Relaxed structures: Cu2HgSnS4

Films of Cu2HgSnS4 were cut with (010) or (110) faces. Each has the bulk's composition, and bare surfaces. Indices refer to the conventional cell of the ordered crystal (Pmn21). The in-plane lattice was held at the bulk's, and all atoms relaxed.

Cu2HgSnS4 (Pmn21), relaxed in optB88-vdW (CP2K):
{"group": "Pmn2_1", "cell": {"a": 7.992, "b": 6.842, "c": 6.56}, "sites": [["Cu", "4b", 0.2499, 0.8312, 0.0033], ["Hg", "2a", 0, 0.6649, 0.4973], ["S", "2a", 0, 0.2987, 0.622], ["S", "2a", 0, 0.6803, 0.0986], ["S", "4b", 0.2424, 0.1443, 0.1481], ["Sn", "2a", 0, 0.3257, 0.0027]]}

The (010) surface of Cu2HgSnS4 (Pmn21), 13.4 Å film, relaxed in r2SCAN (our DFT code):
32
Lattice="6.4501 0 0 0 7.8547 0 0 0 24.2429" pbc="T T F"
Sn 3.219 3.927 6.299
S 0.542 0 6.512
S 0.78 3.927 6.824
Hg 2.872 0 7.11
Cu 0.05 1.939 7.553
Cu 0.05 5.916 7.553
S 4.203 2.074 7.773
S 4.203 5.781 7.773
S 0.993 1.913 9.731
S 0.993 5.941 9.731
Cu 3.294 1.968 9.851
Cu 3.294 5.887 9.851
S 4.063 0 10.786
Sn 0.066 0 10.926
S 3.907 3.927 10.935
Hg 0.023 3.927 11.003
Hg 3.248 0 13.24
S 0.682 0 13.308
Sn 3.291 3.927 13.317
S 0.838 3.927 13.457
Cu 0.069 1.96 14.392
Cu 0.069 5.895 14.392
S 4.218 2.014 14.512
S 4.218 5.841 14.512
S 0.978 1.853 16.47
S 0.978 6.002 16.47
Cu 3.275 1.989 16.69
Cu 3.275 5.866 16.69
Hg 6.097 3.927 17.133
S 4.005 0 17.419
S 3.767 3.927 17.731
Sn 6.444 0 17.944

The (010) surface of Cu2HgSnS4 (Pmn21), 13.4 Å film, relaxed in PBEsol (our DFT code):
32
Lattice="6.3949 0 0 0 7.7834 0 0 0 24.2429" pbc="T T F"
Sn 3.191 3.892 6.337
S 0.545 0 6.556
S 0.754 3.892 6.862
Hg 2.858 0 7.166
Cu 0.056 1.916 7.608
Cu 0.056 5.868 7.608
S 4.183 2.049 7.814
S 4.183 5.734 7.814
S 0.987 1.916 9.727
S 0.987 5.868 9.727
Cu 3.26 1.951 9.866
Cu 3.26 5.832 9.866
S 3.993 0 10.787
Sn 0.064 0 10.942
S 3.875 3.892 10.908
Hg 0.024 3.892 11.027
Hg 3.222 0 13.216
S 0.678 0 13.335
Sn 3.261 3.892 13.3
S 0.795 3.892 13.456
Cu 0.062 1.94 14.376
Cu 0.062 5.843 14.376
S 4.184 1.976 14.516
S 4.184 5.808 14.516
S 0.985 1.843 16.428
S 0.985 5.941 16.428
Cu 3.254 1.976 16.634
Cu 3.254 5.807 16.634
Hg 6.055 3.892 17.076
S 3.951 0 17.381
S 3.743 3.892 17.687
Sn 6.389 0 17.906

The (010) surface of Cu2HgSnS4 (Pmn21), 13.4 Å film, relaxed in optB88-vdW (CP2K):
32
Lattice="6.5608 0 0 0 7.9917 0 0 0 24.2429" pbc="T T F"
Sn 3.27 3.996 6.116
S 0.529 0 6.425
S 0.78 3.996 6.748
Hg 2.927 0 7.014
Cu 0.046 1.968 7.486
Cu 0.046 6.024 7.486
S 4.271 2.12 7.688
S 4.271 5.871 7.688
S 1.022 1.946 9.671
S 1.022 6.045 9.671
Cu 3.374 2.014 9.792
Cu 3.374 5.978 9.792
S 4.111 0 10.753
Sn 0.066 0 10.909
S 3.969 3.996 10.886
Hg 0.03 3.996 10.979
Hg 3.31 0 13.264
Sn 3.346 3.996 13.334
S 0.689 0 13.357
S 0.831 3.996 13.49
Cu 0.094 1.982 14.451
Cu 0.094 6.01 14.451
S 4.302 2.049 14.572
S 4.302 5.942 14.572
S 0.991 1.875 16.555
S 0.991 6.116 16.555
Cu 3.327 2.028 16.757
Cu 3.327 5.964 16.757
Hg 6.208 3.996 17.229
S 4.061 0 17.495
S 3.809 3.996 17.818
Sn 6.551 0 18.127

The (110) surface of Cu2HgSnS4 (Pmn21), 10.1 Å film, relaxed in r2SCAN (our DFT code):
32
Lattice="10.3478 0 0 0 6.4501 0 0 0 22.4735" pbc="T T F"
S 8.867 3.848 6.505
S 6.463 1.022 6.984
Hg 8.591 6.224 7.065
Cu 7.029 3.107 7.534
S 2.299 4.144 7.744
Sn 0.137 3.3 8.262
S 0.138 0.845 8.386
Cu 2.083 6.207 8.469
S 5.634 4.099 8.938
Sn 5.776 0.09 9.13
S 3.572 1.031 9.504
Cu 3.514 3.345 9.487
Cu 9.573 0.05 10.35
S 9.734 4.209 10.417
Hg 7.372 3.244 10.662
S 7.402 0.688 10.868
S 2.813 3.913 11.606
Hg 2.844 0.019 11.812
S 0.481 0.984 12.057
Cu 0.643 3.276 12.123
Cu 6.702 0.12 12.986
S 6.643 4.256 12.97
Sn 4.439 3.315 13.344
S 4.582 0.874 13.536
Cu 8.133 2.982 14.004
S 10.077 4.07 14.087
Sn 10.079 0.075 14.211
S 7.917 0.919 14.73
Cu 3.187 6.333 14.94
Hg 1.624 2.999 15.409
S 3.753 4.247 15.49
S 1.349 0.623 15.969

The (110) surface of Cu2HgSnS4 (Pmn21), 10.1 Å film, relaxed in PBEsol (our DFT code):
32
Lattice="10.2637 0 0 0 6.3949 0 0 0 22.4735" pbc="T T F"
S 8.763 3.818 6.535
S 6.406 1.012 7.006
Hg 8.524 6.176 7.132
Cu 6.965 3.071 7.586
S 2.296 4.106 7.748
Sn 0.124 3.277 8.289
S 0.158 0.816 8.404
Cu 2.087 6.138 8.503
S 5.555 4.044 8.955
Sn 5.733 0.094 9.165
S 3.523 1.039 9.54
Cu 3.459 3.326 9.507
Cu 9.508 0.047 10.341
S 9.649 4.18 10.451
Hg 7.297 3.225 10.64
S 7.383 0.694 10.887
S 2.749 3.892 11.586
Hg 2.836 0.028 11.833
S 0.484 0.982 12.023
Cu 0.625 3.245 12.132
S 6.61 4.236 12.934
Cu 6.673 0.128 12.967
Sn 4.399 3.292 13.308
S 4.577 0.847 13.519
Cu 8.045 2.94 13.97
S 9.975 4.013 14.07
Sn 10.008 0.08 14.185
S 7.837 0.908 14.726
Cu 3.167 6.269 14.887
Hg 1.608 2.979 15.342
S 3.726 4.21 15.468
S 1.369 0.62 15.939

The (110) surface of Cu2HgSnS4 (Pmn21), 10.1 Å film, relaxed in optB88-vdW (CP2K):
32
Lattice="10.5205 0 0 0 6.5608 0 0 0 22.4735" pbc="T T F"
S 8.996 3.913 6.419
S 6.547 1.052 6.909
Hg 8.739 6.361 6.959
Cu 7.117 3.18 7.452
S 2.343 4.199 7.656
Sn 0.134 3.351 8.205
S 0.16 0.842 8.34
Cu 2.152 6.3 8.378
S 5.703 4.156 8.902
Sn 5.872 0.09 9.105
S 3.618 1.055 9.475
Cu 3.533 3.408 9.455
Cu 9.742 0.047 10.32
S 9.909 4.284 10.412
Hg 7.494 3.301 10.648
S 7.552 0.692 10.873
S 2.834 3.972 11.601
Hg 2.892 0.021 11.825
S 0.477 1.004 12.062
Cu 0.644 3.328 12.153
Cu 6.853 0.128 13.018
S 6.768 4.336 12.998
Sn 4.514 3.37 13.368
S 4.683 0.876 13.571
Cu 8.234 3.019 14.096
S 10.226 4.122 14.134
Sn 10.252 0.071 14.269
S 8.044 0.919 14.818
Cu 3.269 6.46 15.021
Hg 1.648 3.081 15.515
S 3.839 4.332 15.564
S 1.39 0.632 16.055
